Relaxed structures: P-3m1 MgCl2(0001) on R-3m Ge4As2Te7(0001)

4 cells of MgCl2(0001) on 3 of Ge4As2Te7(0001), with [2-1-10] along [10-10]; the film is strained by −0.8% and −0.8% in the plane and +0.8% along its normal. The learned potential PET-MAD placed the film on the substrate, for up to three pairs of terminations. DFT then relaxed up to 6 Å on each side of the interface, with the rest of the substrate held and the rest of the film rigid, and the same atoms of each slab alone.

The interface (6 As, 32 Cl, 12 Ge, 16 Mg and 21 Te atoms), relaxed in r2SCAN+rVV10:
87
Lattice="0 7.1746 0 -6.2134 -3.5873 0 0 0 57.6" pbc="T T F"
Te -6.212 -3.586 6.556
Te -4.141 0.001 6.556
Te -2.07 3.588 6.556
As -6.213 -1.195 8.093
As -2.07 -1.196 8.093
As -4.141 2.392 8.093
Te -4.138 -2.39 9.929
Te -6.209 1.198 9.929
Te -2.067 1.198 9.929
Ge -4.142 0 11.593
Ge 0 0 11.593
Ge -2.071 3.587 11.593
Te -2.071 -1.196 13.389
Te -4.142 2.392 13.389
Te 0 2.392 13.389
Ge -4.142 -2.392 15.102
Ge -2.071 1.196 15.102
Ge 0 4.783 15.102
Te -4.142 0 16.862
Te 0 0 16.862
Te -2.071 3.587 16.862
Ge -2.071 -1.196 18.623
Ge -4.142 2.392 18.623
Ge 0 2.392 18.623
Te -4.142 -2.392 20.336
Te -2.071 1.196 20.336
Te 0 4.783 20.336
Ge -4.142 0 22.131
Ge 0 0 22.131
Ge -2.071 3.587 22.131
Te -2.063 -1.189 23.808
Te -4.144 2.382 23.811
Te -0.011 2.398 23.808
As -4.145 -2.392 25.664
As -2.074 1.196 25.651
As -0.001 4.782 25.651
Te -6.194 -3.576 27.165
Te -4.145 -0.018 27.169
Te -2.095 3.599 27.166
Cl -4.124 -2.237 30.72
Cl -1.035 -0.446 30.743
Cl -4.122 1.368 30.736
Cl -1.004 3.139 30.742
Mg -5.154 -0.44 32.109
Mg -2.055 1.354 32.121
Mg -5.165 3.15 32.109
Mg -2.056 4.935 32.113
Cl -6.192 -2.236 33.495
Cl -3.093 -0.442 33.496
Cl -6.194 1.353 33.493
Cl -3.091 3.15 33.496
Cl -4.126 -2.237 36.588
Cl -1.019 -0.444 36.588
Cl -4.126 1.35 36.588
Cl -1.019 3.143 36.588
Mg -5.161 -0.444 37.964
Mg -2.054 1.35 37.964
Mg -5.161 3.144 37.964
Mg -2.054 4.937 37.964
Cl -6.197 -2.237 39.341
Cl -3.09 -0.444 39.341
Cl -6.197 1.35 39.341
Cl -3.09 3.143 39.341
Cl -4.126 -2.237 42.478
Cl -1.019 -0.444 42.478
Cl -4.126 1.35 42.478
Cl -1.019 3.143 42.478
Mg -5.161 -0.444 43.854
Mg -2.054 1.35 43.854
Mg -5.161 3.144 43.854
Mg -2.054 4.937 43.854
Cl -6.197 -2.237 45.231
Cl -3.09 -0.444 45.231
Cl -6.197 1.35 45.231
Cl -3.09 3.143 45.231
Cl -4.13 -2.241 48.328
Cl -1.023 -0.447 48.328
Cl -4.13 1.346 48.328
Cl -1.023 3.14 48.328
Mg -5.167 -0.448 49.702
Mg -2.06 1.346 49.702
Mg -5.167 3.14 49.702
Mg -2.06 4.933 49.702
Cl -6.201 -2.241 51.089
Cl -3.094 -0.448 51.089
Cl -6.201 1.346 51.089
Cl -3.094 3.14 51.089

The strained slab of P-3m1 MgCl2(0001) alone (32 Cl and 16 Mg atoms), relaxed in r2SCAN+rVV10:
48
Lattice="0 7.1746 0 -6.2134 -3.5873 0 0 0 33.6" pbc="T T F"
Cl -4.125 -2.236 6.627
Cl -1.018 -0.443 6.627
Cl -4.124 1.35 6.626
Cl -1.017 3.144 6.628
Mg -5.16 -0.441 8.014
Mg -2.054 1.352 8.015
Mg -5.161 3.146 8.012
Mg -2.055 4.941 8.014
Cl -6.195 -2.237 9.388
Cl -3.089 -0.442 9.39
Cl -6.195 1.351 9.388
Cl -3.089 3.144 9.388
Cl -4.124 -2.241 12.473
Cl -1.017 -0.447 12.473
Cl -4.124 1.346 12.473
Cl -1.017 3.14 12.473
Mg -5.16 -0.447 13.85
Mg -2.053 1.346 13.85
Mg -5.16 3.14 13.85
Mg -2.053 4.934 13.85
Cl -6.195 -2.241 15.226
Cl -3.088 -0.447 15.226
Cl -6.195 1.346 15.226
Cl -3.088 3.14 15.226
Cl -4.124 -2.241 18.363
Cl -1.017 -0.447 18.363
Cl -4.124 1.346 18.363
Cl -1.017 3.14 18.363
Mg -5.16 -0.447 19.739
Mg -2.053 1.346 19.739
Mg -5.16 3.14 19.739
Mg -2.053 4.934 19.739
Cl -6.195 -2.241 21.116
Cl -3.088 -0.447 21.116
Cl -6.195 1.346 21.116
Cl -3.088 3.14 21.116
Cl -4.129 -2.244 24.213
Cl -1.022 -0.451 24.213
Cl -4.129 1.343 24.213
Cl -1.022 3.137 24.213
Mg -5.166 -0.451 25.587
Mg -2.059 1.342 25.587
Mg -5.166 3.136 25.587
Mg -2.059 4.93 25.587
Cl -6.199 -2.245 26.974
Cl -3.092 -0.451 26.974
Cl -6.199 1.343 26.974
Cl -3.092 3.136 26.974
